Relaxed structures: Fm-3m Pd(111) on P4/mcc NbTe4(100)

15 cells of Pd(111) on 2 of NbTe4(100), with [13-4] along [011]; the film is strained by −3.7% and −4.9% in the plane and +4.5% along its normal. The learned potential PET-MAD placed the film on the substrate, for up to three pairs of terminations. DFT then relaxed up to 6 Å on each side of the interface, with the rest of the substrate held and the rest of the film rigid, and the same atoms of each slab alone.

The interface (Nb8Pd90Te32), relaxed in r2SCAN+rVV10:
130
Lattice="6.5496 6.8945 0 -6.5496 6.8945 0 0 0 38.4" pbc="T T F"
Te 0.634 3.455 6.977
Te -0.64 6.892 6.977
Te 5.909 6.892 6.977
Te 0.634 10.349 6.977
Te -2.065 3.453 8.058
Te -4.488 6.894 8.059
Te 2.062 6.894 8.059
Te -2.065 10.348 8.058
Nb -0.001 1.731 9.187
Nb -0.001 5.178 9.19
Nb -0.001 8.625 9.187
Nb -0.001 12.073 9.19
Te 2.148 3.452 10.052
Te -2.148 6.898 10.055
Te 4.402 6.898 10.055
Te 2.148 10.346 10.052
Te -1.033 3.447 11.295
Te -5.519 6.897 11.296
Te 1.03 6.897 11.296
Te -1.033 10.341 11.295
Te 0.975 3.446 13.427
Te -0.978 6.886 13.439
Te 5.581 6.904 13.391
Te 0.958 10.33 13.395
Te -2.141 3.477 14.596
Te 2.13 6.867 14.586
Te -4.409 6.927 14.724
Te -2.143 10.303 14.709
Nb -0.026 1.761 15.509
Nb 0.001 5.161 15.542
Nb 0.012 8.572 15.521
Nb -0.005 12.071 15.48
Te 4.425 6.868 16.504
Te 2.109 10.373 16.521
Te 2.061 3.455 16.726
Te -2.049 6.872 16.766
Te 0.971 6.921 17.626
Te -0.97 3.396 17.656
Te -5.779 6.895 17.663
Te -0.773 10.342 17.678
Pd -3.3 4.062 18.828
Pd 3.271 6.485 18.859
Pd 1.911 4.112 19.381
Pd -1.952 6.424 19.481
Pd -3.306 8.723 19.646
Pd 0.601 1.826 19.758
Pd -4.51 6.372 19.83
Pd 5.828 6.427 19.761
Pd 1.964 8.712 19.823
Pd 4.52 8.74 19.802
Pd 0.683 11.016 19.773
Pd -2.082 11.074 19.76
Pd -0.677 8.713 19.854
Pd -0.699 4.164 20.022
Pd 0.686 6.39 20.042
Pd 3.138 5.003 21.888
Pd 1.874 2.689 22.016
Pd -4.687 4.947 22.098
Pd -2.093 4.993 22.067
Pd 4.475 7.247 22.053
Pd -5.981 7.253 22.136
Pd -3.362 7.286 22.077
Pd -2.072 9.575 22.109
Pd 3.195 9.597 22.076
Pd -0.767 11.851 22.113
Pd -0.752 2.635 22.212
Pd -0.765 7.258 22.17
Pd 1.897 7.286 22.227
Pd 0.562 9.555 22.167
Pd 0.572 4.947 22.264
Pd 3.16 3.472 24.393
Pd -3.387 5.768 24.434
Pd 4.464 5.756 24.406
Pd -4.693 8.057 24.443
Pd -0.767 1.141 24.481
Pd 0.554 3.437 24.5
Pd -2.076 3.47 24.455
Pd -0.77 5.753 24.491
Pd 1.872 5.755 24.491
Pd -2.083 8.063 24.467
Pd 0.544 8.052 24.504
Pd 3.181 8.071 24.475
Pd -0.772 10.351 24.469
Pd 1.861 10.355 24.457
Pd 0.542 12.641 24.465
Pd 0.541 1.93 26.808
Pd -3.388 4.228 26.808
Pd -0.769 4.228 26.808
Pd 1.851 4.228 26.808
Pd -4.698 6.527 26.808
Pd -2.079 6.527 26.808
Pd 0.541 6.527 26.808
Pd 3.161 6.527 26.808
Pd 5.781 6.527 26.808
Pd -3.389 8.825 26.808
Pd -0.769 8.825 26.808
Pd 1.851 8.825 26.808
Pd 4.471 8.825 26.808
Pd -2.079 11.123 26.808
Pd 0.541 11.123 26.808
Pd -0.767 2.697 29.137
Pd 1.853 2.697 29.137
Pd -4.697 4.995 29.137
Pd -2.077 4.995 29.137
Pd 0.543 4.995 29.137
Pd 3.163 4.995 29.137
Pd -6.007 7.293 29.137
Pd -3.387 7.293 29.137
Pd -0.767 7.293 29.137
Pd 1.853 7.293 29.137
Pd 4.472 7.293 29.137
Pd -2.077 9.592 29.137
Pd 0.543 9.592 29.137
Pd 3.163 9.592 29.137
Pd -0.767 11.89 29.137
Pd -0.766 1.171 31.491
Pd -2.076 3.47 31.491
Pd 0.544 3.47 31.491
Pd 3.163 3.47 31.491
Pd -3.386 5.768 31.491
Pd -0.766 5.768 31.491
Pd 1.854 5.768 31.491
Pd 4.473 5.768 31.491
Pd -4.696 8.066 31.491
Pd -2.076 8.066 31.491
Pd 0.544 8.066 31.491
Pd 3.163 8.066 31.491
Pd -0.766 10.364 31.491
Pd 1.854 10.364 31.491
Pd 0.544 12.662 31.491

The strained slab of Fm-3m Pd(111) alone (Pd90), relaxed in r2SCAN+rVV10:
90
Lattice="6.5496 6.8945 0 -6.5496 6.8945 0 0 0 25.6" pbc="T T F"
Pd 0.538 1.901 6.937
Pd -3.392 4.199 6.935
Pd -0.772 4.199 6.935
Pd 1.848 4.199 6.936
Pd -4.702 6.497 6.936
Pd -2.082 6.497 6.936
Pd 0.538 6.497 6.935
Pd 3.158 6.497 6.934
Pd 5.778 6.497 6.935
Pd -3.392 8.796 6.934
Pd -0.772 8.795 6.936
Pd 1.848 8.795 6.936
Pd 4.468 8.796 6.934
Pd -2.082 11.094 6.934
Pd 0.538 11.094 6.937
Pd -0.775 2.686 9.282
Pd 1.845 2.686 9.282
Pd -4.705 4.985 9.283
Pd -2.085 4.985 9.282
Pd 0.535 4.984 9.282
Pd 3.155 4.985 9.281
Pd -6.015 7.282 9.282
Pd -3.395 7.283 9.282
Pd -0.775 7.283 9.283
Pd 1.845 7.283 9.281
Pd 4.464 7.283 9.281
Pd -2.085 9.581 9.281
Pd 0.535 9.581 9.283
Pd 3.155 9.582 9.281
Pd -0.775 11.879 9.282
Pd -0.778 1.163 11.622
Pd -2.088 3.462 11.621
Pd 0.532 3.462 11.623
Pd 3.151 3.462 11.621
Pd -3.398 5.76 11.622
Pd -0.778 5.76 11.622
Pd 1.842 5.76 11.622
Pd 4.461 5.76 11.622
Pd -4.708 8.058 11.622
Pd -2.088 8.058 11.622
Pd 0.532 8.058 11.622
Pd 3.152 8.058 11.621
Pd -0.778 10.356 11.622
Pd 1.842 10.356 11.622
Pd 0.532 12.654 11.622
Pd 0.529 1.958 13.963
Pd -3.401 4.256 13.963
Pd -0.781 4.256 13.963
Pd 1.839 4.256 13.963
Pd -4.711 6.554 13.963
Pd -2.091 6.554 13.963
Pd 0.529 6.554 13.963
Pd 3.149 6.554 13.963
Pd 5.769 6.554 13.963
Pd -3.401 8.852 13.963
Pd -0.781 8.852 13.963
Pd 1.839 8.852 13.963
Pd 4.459 8.852 13.963
Pd -2.091 11.15 13.963
Pd 0.529 11.15 13.963
Pd -0.78 2.725 16.291
Pd 1.84 2.725 16.291
Pd -4.71 5.023 16.291
Pd -2.09 5.023 16.291
Pd 0.53 5.023 16.291
Pd 3.15 5.023 16.291
Pd -6.019 7.321 16.291
Pd -3.4 7.321 16.291
Pd -0.78 7.321 16.291
Pd 1.84 7.321 16.291
Pd 4.46 7.321 16.291
Pd -2.09 9.619 16.291
Pd 0.53 9.619 16.291
Pd 3.15 9.619 16.291
Pd -0.78 11.917 16.291
Pd -0.779 1.199 18.646
Pd -2.089 3.497 18.646
Pd 0.531 3.497 18.646
Pd 3.151 3.497 18.646
Pd -3.399 5.795 18.646
Pd -0.779 5.795 18.646
Pd 1.841 5.795 18.646
Pd 4.461 5.795 18.646
Pd -4.708 8.093 18.646
Pd -2.089 8.093 18.646
Pd 0.531 8.093 18.646
Pd 3.151 8.093 18.646
Pd -0.779 10.392 18.646
Pd 1.841 10.392 18.646
Pd 0.531 12.69 18.646
